Relaxed structures from a DFT study of the reaction SiH2* → SiH* + H* (decomposition of an adsorbed fragment; the group's H moves to a surface Ge atom that is bonded to its site) bridging neighbouring atoms of two dimers in one row (Si and Si) on otherwise clean Si0.5Ge0.5(001)-2×1, strained to the lattice of Si (−2.0%)

They can include metastable forms and reference structures, such as a clean host or a free molecule. Learned potentials proposed many of the starting structures, and made any amorphous part.

A slab (Ge56H34Si57), relaxed in r2SCAN+rVV10 with the first 64 atoms held:
147
Lattice="15.3748 0 0 0 15.3748 0 0 0 25" pbc="T T F"
H 1.922 0.803 6.033
H 5.766 0.766 6
H 9.609 0.803 6.033
H 13.453 0.766 6
H 1.922 3.04 6.033
H 9.609 3.04 6.033
H 5.766 3.078 6
H 13.453 3.078 6
H 1.922 4.647 6.033
H 5.766 4.647 6.033
H 9.609 4.61 6
H 13.453 4.61 6
H 1.922 6.884 6.033
H 5.766 6.884 6.033
H 9.609 6.921 6
H 13.453 6.921 6
H 1.922 8.453 6
H 5.766 8.453 6
H 9.609 8.453 6
H 13.453 8.491 6.033
H 13.453 10.728 6.033
H 1.922 10.765 6
H 5.766 10.765 6
H 9.609 10.765 6
H 1.922 12.335 6.033
H 5.766 12.335 6.033
H 9.609 12.297 6
H 13.453 12.335 6.033
H 1.922 14.571 6.033
H 5.766 14.571 6.033
H 9.609 14.609 6
H 13.453 14.571 6.033
Si 1.922 1.922 7.018
Ge 5.766 1.922 7.018
Si 9.609 1.922 7.018
Ge 13.453 1.922 7.018
Si 1.922 5.766 7.018
Si 5.766 5.766 7.018
Ge 9.609 5.766 7.018
Ge 13.453 5.766 7.018
Ge 1.922 9.609 7.018
Ge 5.766 9.609 7.018
Ge 9.609 9.609 7.018
Si 13.453 9.609 7.018
Si 1.922 13.453 7.018
Si 5.766 13.453 7.018
Ge 9.609 13.453 7.018
Si 13.453 13.453 7.018
Si 0 1.922 8.424
Ge 3.844 1.922 8.424
Si 7.687 1.922 8.424
Ge 11.531 1.922 8.424
Ge 0 5.766 8.424
Si 3.844 5.766 8.424
Ge 7.687 5.766 8.424
Ge 11.531 5.766 8.424
Ge 0 9.609 8.424
Si 3.844 9.609 8.424
Si 7.687 9.609 8.424
Si 11.531 9.609 8.424
Ge 0 13.453 8.424
Ge 3.844 13.453 8.424
Si 7.687 13.453 8.424
Si 11.531 13.453 8.424
Si 15.334 0.023 9.815
Ge 15.278 3.815 9.849
Si 3.861 3.874 9.803
Si 0.022 7.69 9.822
Ge 3.878 7.684 9.809
Ge 7.706 7.709 9.838
Ge 11.609 7.705 9.83
Ge 3.837 11.506 9.833
Si 7.654 11.533 9.758
Si 11.554 11.543 9.753
Si 15.356 11.533 9.81
Si 7.7 15.372 9.793
Ge 7.635 3.82 9.855
Si 11.542 3.849 9.852
Ge 11.557 15.334 9.885
Ge 3.873 15.373 9.874
Si 9.602 11.563 11.007
Si 1.881 0.032 11.125
Ge 1.92 3.816 11.144
Si 1.932 7.722 11.132
Si 9.672 7.675 11.133
Si 1.873 11.513 11.14
Ge 9.603 3.83 11.229
Ge 13.447 11.543 11.247
Si 9.571 15.325 11.198
Si 13.377 3.824 11.326
Ge 5.785 7.687 11.329
Ge 13.539 7.704 11.324
Ge 5.782 11.538 11.286
Ge 5.842 15.372 11.327
Si 13.491 15.354 11.323
Ge 5.707 3.868 11.358
Si 9.683 9.653 12.286
Si 1.927 1.887 12.509
Ge 1.91 5.798 12.521
Si 1.921 9.617 12.482
Si 9.567 13.361 12.495
Ge 1.895 13.472 12.487
Si 9.596 1.857 12.553
Ge 9.568 5.832 12.63
Si 13.427 1.901 12.705
Si 13.505 9.648 12.74
Si 13.462 13.436 12.744
Ge 5.725 1.918 12.835
Ge 13.47 5.746 12.811
Ge 5.768 9.624 12.789
Ge 5.78 13.436 12.833
Ge 5.807 5.804 12.885
Si 7.942 9.641 13.763
Ge 11.419 9.774 13.892
Ge 0.048 2.034 14.026
Si 3.704 9.515 14.049
Si 0.112 9.705 14.012
Ge 11.41 13.255 14
Si 3.674 1.788 14.078
Ge 11.458 1.789 14.081
Si 0.105 5.637 14.128
Si 0.046 13.264 14.056
Si 7.82 13.289 14.12
Si 3.721 13.622 14.086
Ge 7.788 2.019 14.176
Ge 3.746 5.956 14.181
Ge 11.467 6.045 14.203
Ge 7.799 5.879 14.34
Si 0.962 7.687 14.805
Ge 2.826 11.569 14.849
Ge 2.815 3.851 14.917
Si 10.534 3.911 14.869
Ge 0.907 15.308 14.905
Si 8.747 15.316 14.882
Si 8.486 11.309 15.328
Si 8.457 8.021 15.386
Si 0.53 11.48 15.541
Si 0.516 3.83 15.605
Si 3.159 7.807 15.61
Ge 3.284 0.01 15.723
Ge 11.011 15.217 15.729
Ge 8.324 3.875 15.818
Ge 10.934 11.417 15.829
Ge 10.916 8.021 15.853
H 5.949 9.708 16.494
Si 7.421 9.703 16.751
H 7.63 9.736 18.226

A slab (Ge56H34Si57), relaxed in r2SCAN+rVV10 with the first 64 atoms held:
147
Lattice="15.3748 0 0 0 15.3748 0 0 0 25" pbc="T T F"
H 1.922 0.803 6.033
H 5.766 0.766 6
H 9.609 0.803 6.033
H 13.453 0.766 6
H 1.922 3.04 6.033
H 9.609 3.04 6.033
H 5.766 3.078 6
H 13.453 3.078 6
H 1.922 4.647 6.033
H 5.766 4.647 6.033
H 9.609 4.61 6
H 13.453 4.61 6
H 1.922 6.884 6.033
H 5.766 6.884 6.033
H 9.609 6.921 6
H 13.453 6.921 6
H 1.922 8.453 6
H 5.766 8.453 6
H 9.609 8.453 6
H 13.453 8.491 6.033
H 13.453 10.728 6.033
H 1.922 10.765 6
H 5.766 10.765 6
H 9.609 10.765 6
H 1.922 12.335 6.033
H 5.766 12.335 6.033
H 9.609 12.297 6
H 13.453 12.335 6.033
H 1.922 14.571 6.033
H 5.766 14.571 6.033
H 9.609 14.609 6
H 13.453 14.571 6.033
Si 1.922 1.922 7.018
Ge 5.766 1.922 7.018
Si 9.609 1.922 7.018
Ge 13.453 1.922 7.018
Si 1.922 5.766 7.018
Si 5.766 5.766 7.018
Ge 9.609 5.766 7.018
Ge 13.453 5.766 7.018
Ge 1.922 9.609 7.018
Ge 5.766 9.609 7.018
Ge 9.609 9.609 7.018
Si 13.453 9.609 7.018
Si 1.922 13.453 7.018
Si 5.766 13.453 7.018
Ge 9.609 13.453 7.018
Si 13.453 13.453 7.018
Si 0 1.922 8.424
Ge 3.844 1.922 8.424
Si 7.687 1.922 8.424
Ge 11.531 1.922 8.424
Ge 0 5.766 8.424
Si 3.844 5.766 8.424
Ge 7.687 5.766 8.424
Ge 11.531 5.766 8.424
Ge 0 9.609 8.424
Si 3.844 9.609 8.424
Si 7.687 9.609 8.424
Si 11.531 9.609 8.424
Ge 0 13.453 8.424
Ge 3.844 13.453 8.424
Si 7.687 13.453 8.424
Si 11.531 13.453 8.424
Si 15.309 0.025 9.822
Ge 7.683 3.819 9.848
Si 3.898 3.872 9.796
Ge 3.825 7.684 9.814
Ge 7.654 7.712 9.83
Ge 11.565 7.704 9.826
Si 15.357 7.687 9.82
Si 0.009 11.532 9.809
Ge 3.88 11.508 9.83
Si 7.69 11.533 9.754
Si 11.581 11.541 9.757
Si 7.67 15.37 9.803
Ge 15.32 3.82 9.852
Si 11.581 3.852 9.854
Ge 11.525 15.334 9.88
Ge 3.838 15.368 9.883
Si 9.636 11.568 11.017
Si 1.845 0.025 11.15
Ge 1.974 3.814 11.144
Si 1.874 7.715 11.147
Si 9.613 7.687 11.111
Si 1.916 11.51 11.124
Ge 9.653 3.845 11.233
Si 9.541 15.315 11.204
Si 13.446 -0.001 11.315
Ge 5.76 3.852 11.334
Si 13.426 3.855 11.329
Ge 5.73 7.691 11.325
Ge 13.489 7.71 11.313
Ge 5.833 11.534 11.284
Ge 13.483 11.55 11.253
Ge 5.799 15.345 11.344
Si 9.683 9.648 12.283
Si 1.917 1.895 12.522
Si 9.584 1.855 12.54
Ge 1.913 5.785 12.54
Si 1.925 9.627 12.476
Ge 1.896 13.446 12.5
Si 9.531 13.357 12.515
Ge 9.627 5.855 12.613
Si 13.436 1.929 12.692
Si 13.502 9.646 12.735
Si 13.475 13.457 12.727
Ge 5.713 1.916 12.821
Ge 5.775 5.786 12.846
Ge 13.449 5.775 12.835
Ge 5.772 9.62 12.787
Ge 5.813 13.409 12.868
Si 7.947 9.635 13.763
Ge 11.421 9.695 13.893
Ge 0.039 1.881 14.04
Si 0.112 9.556 14
Si 3.706 9.7 14.037
Ge 11.436 13.162 13.981
Ge 7.777 1.764 14.136
Si 3.677 1.992 14.084
Ge 11.464 2.096 14.056
Si 0.089 5.934 14.13
Si 3.737 13.264 14.086
Si 0.035 13.574 14.079
Ge 3.758 5.635 14.217
Ge 11.433 6.02 14.223
Si 7.843 13.318 14.193
Ge 7.773 5.976 14.271
Si 0.949 3.909 14.849
Si 2.811 7.702 14.82
Si 0.953 11.574 14.785
Ge 2.848 15.302 14.886
Ge 10.52 15.312 14.86
Ge 8.759 3.854 15
Si 8.456 11.305 15.336
Si 8.52 8.038 15.393
Si 0.586 7.784 15.527
Si 11.046 3.933 15.633
Si 8.269 15.239 15.578
Ge 0.466 0.007 15.69
Ge 3.223 11.478 15.67
Ge 3.206 3.744 15.752
Ge 10.918 11.367 15.817
Ge 10.974 7.986 15.854
H 5.958 9.643 16.495
Si 7.428 9.678 16.757
H 7.633 9.703 18.233

A slab (Ge56H36Si57), relaxed in r2SCAN+rVV10 with the first 64 atoms held:
149
Lattice="15.3748 0 0 0 15.3748 0 0 0 25" pbc="T T F"
H 1.922 0.803 6.033
H 5.766 0.766 6
H 9.609 0.803 6.033
H 13.453 0.766 6
H 1.922 3.04 6.033
H 9.609 3.04 6.033
H 5.766 3.078 6
H 13.453 3.078 6
H 1.922 4.647 6.033
H 5.766 4.647 6.033
H 9.609 4.61 6
H 13.453 4.61 6
H 1.922 6.884 6.033
H 5.766 6.884 6.033
H 9.609 6.921 6
H 13.453 6.921 6
H 1.922 8.453 6
H 5.766 8.453 6
H 9.609 8.453 6
H 13.453 8.491 6.033
H 13.453 10.728 6.033
H 1.922 10.765 6
H 5.766 10.765 6
H 9.609 10.765 6
H 1.922 12.335 6.033
H 5.766 12.335 6.033
H 9.609 12.297 6
H 13.453 12.335 6.033
H 1.922 14.571 6.033
H 5.766 14.571 6.033
H 9.609 14.609 6
H 13.453 14.571 6.033
Si 1.922 1.922 7.018
Ge 5.766 1.922 7.018
Si 9.609 1.922 7.018
Ge 13.453 1.922 7.018
Si 1.922 5.766 7.018
Si 5.766 5.766 7.018
Ge 9.609 5.766 7.018
Ge 13.453 5.766 7.018
Ge 1.922 9.609 7.018
Ge 5.766 9.609 7.018
Ge 9.609 9.609 7.018
Si 13.453 9.609 7.018
Si 1.922 13.453 7.018
Si 5.766 13.453 7.018
Ge 9.609 13.453 7.018
Si 13.453 13.453 7.018
Si 0 1.922 8.424
Ge 3.844 1.922 8.424
Si 7.687 1.922 8.424
Ge 11.531 1.922 8.424
Ge 0 5.766 8.424
Si 3.844 5.766 8.424
Ge 7.687 5.766 8.424
Ge 11.531 5.766 8.424
Ge 0 9.609 8.424
Si 3.844 9.609 8.424
Si 7.687 9.609 8.424
Si 11.531 9.609 8.424
Ge 0 13.453 8.424
Ge 3.844 13.453 8.424
Si 7.687 13.453 8.424
Si 11.531 13.453 8.424
Si 15.314 0.029 9.815
Ge 7.672 3.817 9.841
Ge 15.318 3.816 9.849
Si 3.894 3.871 9.795
Si 11.58 3.853 9.849
Ge 3.826 7.682 9.811
Ge 7.663 7.711 9.839
Ge 11.56 7.703 9.827
Si 15.354 7.682 9.821
Si 0.002 11.535 9.813
Ge 3.879 11.51 9.828
Si 7.699 11.531 9.765
Si 11.576 11.544 9.76
Si 7.667 15.373 9.799
Ge 11.527 15.338 9.874
Ge 3.838 15.37 9.88
Si 9.643 11.562 11.045
Si 1.845 0.028 11.147
Ge 1.971 3.813 11.142
Si 1.875 7.714 11.143
Si 9.618 7.687 11.136
Si 1.915 11.512 11.12
Ge 9.64 3.829 11.212
Si 9.54 15.332 11.191
Si 13.457 0.011 11.301
Ge 5.753 3.846 11.332
Si 13.427 3.835 11.323
Ge 5.73 7.686 11.322
Ge 13.487 7.698 11.314
Ge 5.831 11.544 11.281
Ge 13.476 11.553 11.262
Ge 5.794 15.355 11.337
Si 9.711 9.642 12.321
Si 1.915 1.896 12.522
Si 9.583 1.866 12.538
Ge 1.906 5.785 12.537
Si 1.933 9.627 12.467
Ge 1.898 13.448 12.497
Si 9.522 13.388 12.501
Ge 9.6 5.822 12.602
Si 13.426 1.921 12.698
Si 13.536 9.639 12.706
Si 13.494 13.483 12.705
Ge 5.713 1.916 12.823
Ge 13.459 5.748 12.811
Ge 5.757 5.777 12.839
Ge 5.757 9.623 12.761
Ge 5.804 13.425 12.851
Si 7.924 9.647 13.748
Ge 11.492 9.611 13.913
Ge 0.035 1.878 14.039
Si 0.127 9.554 13.991
Si 3.707 9.7 14.034
Ge 11.445 13.411 13.953
Ge 7.779 1.783 14.136
Si 3.676 1.991 14.083
Ge 11.455 2.061 14.078
Si 0.084 5.924 14.128
Si 3.737 13.272 14.08
Si 0.039 13.581 14.08
Ge 3.748 5.63 14.218
Ge 11.426 5.706 14.191
Si 7.832 13.432 14.172
Ge 7.741 5.927 14.281
Si 0.947 3.903 14.85
Si 2.809 7.7 14.814
Si 0.956 11.577 14.776
Ge 10.491 0.019 14.915
Ge 2.846 15.304 14.888
Ge 8.748 3.839 15.035
Ge 10.856 7.769 15.339
Si 8.432 8.009 15.336
Si 8.379 11.372 15.261
Ge 10.808 11.48 15.275
Si 0.583 7.78 15.521
Si 8.219 15.282 15.629
Ge 0.466 0.011 15.692
Si 11.051 3.836 15.672
Ge 3.226 11.482 15.661
Ge 3.204 3.739 15.754
H 6.096 9.684 16.663
H 11.443 11.483 16.672
H 11.439 7.935 16.751
Si 7.584 9.71 16.793
H 7.924 9.736 18.243

A slab (Ge56H34Si57), relaxed in r2SCAN+rVV10 with the first 64 atoms held:
147
Lattice="15.3748 0 0 0 15.3748 0 0 0 25" pbc="T T F"
H 1.922 0.803 6.033
H 5.766 0.766 6
H 9.609 0.803 6.033
H 13.453 0.766 6
H 1.922 3.04 6.033
H 9.609 3.04 6.033
H 5.766 3.078 6
H 13.453 3.078 6
H 1.922 4.647 6.033
H 5.766 4.647 6.033
H 9.609 4.61 6
H 13.453 4.61 6
H 1.922 6.884 6.033
H 5.766 6.884 6.033
H 9.609 6.921 6
H 13.453 6.921 6
H 1.922 8.453 6
H 5.766 8.453 6
H 9.609 8.453 6
H 13.453 8.491 6.033
H 13.453 10.728 6.033
H 1.922 10.765 6
H 5.766 10.765 6
H 9.609 10.765 6
H 1.922 12.335 6.033
H 5.766 12.335 6.033
H 9.609 12.297 6
H 13.453 12.335 6.033
H 1.922 14.571 6.033
H 5.766 14.571 6.033
H 9.609 14.609 6
H 13.453 14.571 6.033
Si 1.922 1.922 7.018
Ge 5.766 1.922 7.018
Si 9.609 1.922 7.018
Ge 13.453 1.922 7.018
Si 1.922 5.766 7.018
Si 5.766 5.766 7.018
Ge 9.609 5.766 7.018
Ge 13.453 5.766 7.018
Ge 1.922 9.609 7.018
Ge 5.766 9.609 7.018
Ge 9.609 9.609 7.018
Si 13.453 9.609 7.018
Si 1.922 13.453 7.018
Si 5.766 13.453 7.018
Ge 9.609 13.453 7.018
Si 13.453 13.453 7.018
Si 0 1.922 8.424
Ge 3.844 1.922 8.424
Si 7.687 1.922 8.424
Ge 11.531 1.922 8.424
Ge 0 5.766 8.424
Si 3.844 5.766 8.424
Ge 7.687 5.766 8.424
Ge 11.531 5.766 8.424
Ge 0 9.609 8.424
Si 3.844 9.609 8.424
Si 7.687 9.609 8.424
Si 11.531 9.609 8.424
Ge 0 13.453 8.424
Ge 3.844 13.453 8.424
Si 7.687 13.453 8.424
Si 11.531 13.453 8.424
Si 15.315 0.029 9.813
Ge 7.67 3.819 9.841
Ge 15.32 3.815 9.847
Si 3.893 3.871 9.794
Si 11.579 3.854 9.849
Ge 3.826 7.681 9.809
Ge 7.665 7.712 9.845
Ge 11.561 7.704 9.83
Si 15.355 7.682 9.82
Si 0.002 11.535 9.812
Ge 3.879 11.51 9.827
Si 7.701 11.531 9.769
Si 11.576 11.544 9.762
Si 7.665 15.373 9.797
Ge 11.526 15.338 9.874
Ge 3.836 15.37 9.879
Si 1.845 0.027 11.147
Ge 1.971 3.812 11.142
Si 1.875 7.713 11.142
Si 9.624 7.696 11.148
Si 1.914 11.511 11.119
Si 9.647 11.569 11.053
Ge 9.64 3.834 11.213
Si 9.538 15.332 11.188
Si 13.458 0.009 11.296
Ge 5.749 3.844 11.331
Si 13.43 3.829 11.319
Ge 5.726 7.683 11.322
Ge 13.488 7.695 11.313
Ge 5.829 11.546 11.281
Ge 13.477 11.551 11.261
Ge 5.792 15.355 11.335
Si 9.699 9.654 12.338
Si 1.915 1.894 12.523
Si 9.58 1.868 12.53
Ge 1.906 5.784 12.535
Si 1.93 9.626 12.467
Ge 1.896 13.446 12.495
Si 9.514 13.391 12.513
Ge 9.588 5.833 12.616
Si 13.428 1.917 12.694
Si 13.536 9.636 12.705
Si 13.499 13.482 12.699
Ge 5.711 1.915 12.821
Ge 13.466 5.74 12.805
Ge 5.753 5.773 12.839
Ge 5.744 9.621 12.757
Ge 5.802 13.428 12.853
Si 7.901 9.651 13.75
Ge 11.505 9.586 13.929
Ge 0.034 1.874 14.039
Si 0.125 9.549 13.991
Si 3.701 9.701 14.035
Ge 11.457 13.395 13.951
Ge 7.778 1.78 14.13
Si 3.676 1.993 14.084
Ge 11.453 2.041 14.063
Si 0.086 5.92 14.126
Si 3.733 13.273 14.078
Si 0.039 13.578 14.077
Ge 3.744 5.632 14.217
Ge 11.442 5.674 14.189
Si 7.823 13.435 14.179
Ge 7.725 5.932 14.296
Si 2.804 7.7 14.815
Si 0.951 11.573 14.776
Ge 10.496 -0.001 14.903
Si 0.947 3.898 14.85
Ge 2.845 15.305 14.887
Ge 8.743 3.839 15.026
Ge 10.859 7.739 15.346
Si 8.424 8.015 15.335
Si 8.354 11.373 15.26
Ge 10.805 11.472 15.284
Si 0.578 7.777 15.521
Si 8.224 15.286 15.632
Ge 0.464 0.007 15.692
Si 11.046 3.809 15.659
Ge 3.221 11.484 15.661
Ge 3.203 3.74 15.754
H 6.087 9.674 16.693
Si 7.576 9.71 16.8
H 7.94 9.739 18.244

A slab (Ge56H36Si57), relaxed in r2SCAN+rVV10 with the first 64 atoms held:
149
Lattice="15.3748 0 0 0 15.3748 0 0 0 25" pbc="T T F"
H 1.922 0.803 6.033
H 5.766 0.766 6
H 9.609 0.803 6.033
H 13.453 0.766 6
H 1.922 3.04 6.033
H 9.609 3.04 6.033
H 5.766 3.078 6
H 13.453 3.078 6
H 1.922 4.647 6.033
H 5.766 4.647 6.033
H 9.609 4.61 6
H 13.453 4.61 6
H 1.922 6.884 6.033
H 5.766 6.884 6.033
H 9.609 6.921 6
H 13.453 6.921 6
H 1.922 8.453 6
H 5.766 8.453 6
H 9.609 8.453 6
H 13.453 8.491 6.033
H 13.453 10.728 6.033
H 1.922 10.765 6
H 5.766 10.765 6
H 9.609 10.765 6
H 1.922 12.335 6.033
H 5.766 12.335 6.033
H 9.609 12.297 6
H 13.453 12.335 6.033
H 1.922 14.571 6.033
H 5.766 14.571 6.033
H 9.609 14.609 6
H 13.453 14.571 6.033
Si 1.922 1.922 7.018
Ge 5.766 1.922 7.018
Si 9.609 1.922 7.018
Ge 13.453 1.922 7.018
Si 1.922 5.766 7.018
Si 5.766 5.766 7.018
Ge 9.609 5.766 7.018
Ge 13.453 5.766 7.018
Ge 1.922 9.609 7.018
Ge 5.766 9.609 7.018
Ge 9.609 9.609 7.018
Si 13.453 9.609 7.018
Si 1.922 13.453 7.018
Si 5.766 13.453 7.018
Ge 9.609 13.453 7.018
Si 13.453 13.453 7.018
Si 0 1.922 8.424
Ge 3.844 1.922 8.424
Si 7.687 1.922 8.424
Ge 11.531 1.922 8.424
Ge 0 5.766 8.424
Si 3.844 5.766 8.424
Ge 7.687 5.766 8.424
Ge 11.531 5.766 8.424
Ge 0 9.609 8.424
Si 3.844 9.609 8.424
Si 7.687 9.609 8.424
Si 11.531 9.609 8.424
Ge 0 13.453 8.424
Ge 3.844 13.453 8.424
Si 7.687 13.453 8.424
Si 11.531 13.453 8.424
Si 15.314 0.029 9.815
Ge 7.673 3.817 9.841
Ge 15.318 3.816 9.849
Si 3.894 3.871 9.795
Si 11.58 3.853 9.849
Ge 3.826 7.682 9.811
Ge 7.663 7.711 9.839
Ge 11.561 7.703 9.827
Si 15.354 7.683 9.821
Si 0.002 11.535 9.813
Ge 3.878 11.51 9.828
Si 7.698 11.531 9.765
Si 11.576 11.544 9.76
Si 7.666 15.373 9.799
Ge 11.527 15.338 9.874
Ge 3.837 15.37 9.88
Si 9.643 11.561 11.045
Si 1.845 0.027 11.147
Ge 1.971 3.812 11.143
Si 1.875 7.714 11.143
Si 9.618 7.687 11.136
Si 1.914 11.512 11.12
Ge 9.641 3.828 11.213
Si 9.54 15.332 11.191
Si 13.457 0.011 11.301
Ge 5.753 3.847 11.332
Si 13.428 3.835 11.323
Ge 5.73 7.686 11.323
Ge 13.487 7.698 11.314
Ge 5.83 11.544 11.281
Ge 13.476 11.553 11.262
Ge 5.794 15.355 11.337
Si 9.711 9.642 12.322
Si 1.916 1.895 12.522
Si 9.582 1.865 12.539
Ge 1.907 5.785 12.536
Si 1.933 9.627 12.468
Ge 1.897 13.447 12.497
Si 9.521 13.387 12.5
Ge 9.6 5.823 12.601
Si 13.427 1.922 12.698
Si 13.536 9.639 12.706
Si 13.495 13.483 12.704
Ge 5.713 1.916 12.822
Ge 13.46 5.748 12.811
Ge 5.758 5.778 12.839
Ge 5.757 9.623 12.762
Ge 5.804 13.425 12.852
Si 7.924 9.647 13.749
Ge 11.492 9.612 13.913
Ge 11.444 13.413 13.95
Ge 0.035 1.877 14.039
Si 0.127 9.553 13.992
Si 3.706 9.701 14.035
Ge 7.778 1.783 14.136
Si 3.677 1.992 14.084
Ge 11.457 2.063 14.079
Si 0.085 5.924 14.127
Si 3.736 13.273 14.08
Si 0.038 13.58 14.08
Ge 3.748 5.632 14.217
Ge 11.427 5.708 14.189
Si 7.832 13.432 14.172
Ge 7.742 5.927 14.281
Si 0.948 3.903 14.849
Si 2.809 7.701 14.816
Si 0.954 11.576 14.777
Ge 10.492 0.021 14.914
Ge 2.847 15.305 14.889
Ge 8.748 3.839 15.033
Ge 10.857 7.77 15.339
Si 8.433 8.01 15.337
Si 8.38 11.372 15.26
Ge 10.809 11.483 15.273
Si 0.582 7.78 15.522
Si 8.219 15.283 15.629
Ge 0.466 0.01 15.693
Si 11.051 3.838 15.67
Ge 3.224 11.484 15.661
Ge 3.204 3.741 15.754
H 6.112 9.688 16.716
H 11.443 11.486 16.672
H 11.439 7.936 16.751
Si 7.602 9.711 16.805
H 7.985 9.738 18.245

A slab (Ge56H34Si57), relaxed in r2SCAN+rVV10 with the first 64 atoms held:
147
Lattice="15.3748 0 0 0 15.3748 0 0 0 25" pbc="T T F"
H 1.922 0.803 6.033
H 5.766 0.766 6
H 9.609 0.803 6.033
H 13.453 0.766 6
H 1.922 3.04 6.033
H 9.609 3.04 6.033
H 5.766 3.078 6
H 13.453 3.078 6
H 1.922 4.647 6.033
H 5.766 4.647 6.033
H 9.609 4.61 6
H 13.453 4.61 6
H 1.922 6.884 6.033
H 5.766 6.884 6.033
H 9.609 6.921 6
H 13.453 6.921 6
H 1.922 8.453 6
H 5.766 8.453 6
H 9.609 8.453 6
H 13.453 8.491 6.033
H 13.453 10.728 6.033
H 1.922 10.765 6
H 5.766 10.765 6
H 9.609 10.765 6
H 1.922 12.335 6.033
H 5.766 12.335 6.033
H 9.609 12.297 6
H 13.453 12.335 6.033
H 1.922 14.571 6.033
H 5.766 14.571 6.033
H 9.609 14.609 6
H 13.453 14.571 6.033
Si 1.922 1.922 7.018
Ge 5.766 1.922 7.018
Si 9.609 1.922 7.018
Ge 13.453 1.922 7.018
Si 1.922 5.766 7.018
Si 5.766 5.766 7.018
Ge 9.609 5.766 7.018
Ge 13.453 5.766 7.018
Ge 1.922 9.609 7.018
Ge 5.766 9.609 7.018
Ge 9.609 9.609 7.018
Si 13.453 9.609 7.018
Si 1.922 13.453 7.018
Si 5.766 13.453 7.018
Ge 9.609 13.453 7.018
Si 13.453 13.453 7.018
Si 0 1.922 8.424
Ge 3.844 1.922 8.424
Si 7.687 1.922 8.424
Ge 11.531 1.922 8.424
Ge 0 5.766 8.424
Si 3.844 5.766 8.424
Ge 7.687 5.766 8.424
Ge 11.531 5.766 8.424
Ge 0 9.609 8.424
Si 3.844 9.609 8.424
Si 7.687 9.609 8.424
Si 11.531 9.609 8.424
Ge 0 13.453 8.424
Ge 3.844 13.453 8.424
Si 7.687 13.453 8.424
Si 11.531 13.453 8.424
Si 15.316 0.03 9.813
Ge 7.671 3.817 9.84
Ge 15.319 3.816 9.848
Si 3.893 3.871 9.794
Si 11.58 3.853 9.848
Ge 3.823 7.681 9.809
Ge 7.665 7.712 9.841
Ge 11.559 7.704 9.828
Si 15.353 7.683 9.822
Si 0.002 11.534 9.813
Ge 3.879 11.51 9.827
Si 7.701 11.531 9.769
Si 11.576 11.544 9.762
Si 7.667 15.372 9.798
Ge 11.526 15.338 9.875
Ge 3.837 15.37 9.879
Si 1.845 0.026 11.147
Ge 1.97 3.812 11.142
Si 1.874 7.713 11.143
Si 9.621 7.693 11.143
Si 1.915 11.51 11.12
Si 9.647 11.562 11.053
Ge 9.64 3.829 11.211
Si 9.539 15.329 11.194
Si 13.46 0.014 11.296
Ge 5.751 3.844 11.33
Si 13.429 3.836 11.321
Ge 5.726 7.683 11.317
Ge 13.485 7.698 11.316
Ge 5.83 11.542 11.281
Ge 13.476 11.552 11.263
Ge 5.793 15.356 11.334
Si 9.708 9.649 12.337
Si 1.915 1.894 12.522
Si 9.582 1.866 12.538
Ge 1.905 5.784 12.536
Si 1.932 9.625 12.468
Ge 1.898 13.445 12.496
Si 9.514 13.384 12.513
Ge 9.6 5.822 12.6
Si 13.428 1.923 12.695
Si 13.531 9.638 12.712
Si 13.504 13.487 12.696
Ge 5.712 1.915 12.822
Ge 13.461 5.747 12.809
Ge 5.752 5.775 12.833
Ge 5.753 9.617 12.756
Ge 5.799 13.426 12.849
Si 7.912 9.644 13.754
Ge 11.494 9.62 13.944
Ge 11.461 13.412 13.947
Ge 0.035 1.878 14.038
Si 0.126 9.553 13.993
Si 3.708 9.698 14.034
Ge 7.777 1.778 14.135
Si 3.676 1.992 14.084
Ge 11.458 2.064 14.074
Si 0.084 5.925 14.128
Si 3.736 13.271 14.08
Si 0.041 13.58 14.079
Ge 3.746 5.631 14.216
Ge 11.428 5.702 14.188
Si 7.819 13.44 14.177
Ge 7.735 5.921 14.272
Si 0.947 3.903 14.849
Si 2.807 7.7 14.815
Si 0.955 11.575 14.779
Ge 10.499 0.019 14.899
Ge 2.845 15.304 14.887
Ge 8.746 3.836 15.03
Ge 10.854 7.757 15.346
Si 8.419 8.003 15.332
Si 8.331 11.373 15.263
Ge 10.802 11.503 15.306
Si 0.581 7.78 15.523
Si 8.228 15.284 15.634
Ge 0.465 0.011 15.692
Si 11.048 3.834 15.67
Ge 3.23 11.48 15.661
Ge 3.204 3.74 15.754
Si 7.567 9.698 16.724
H 11.423 7.908 16.764
H 7.602 9.723 18.221
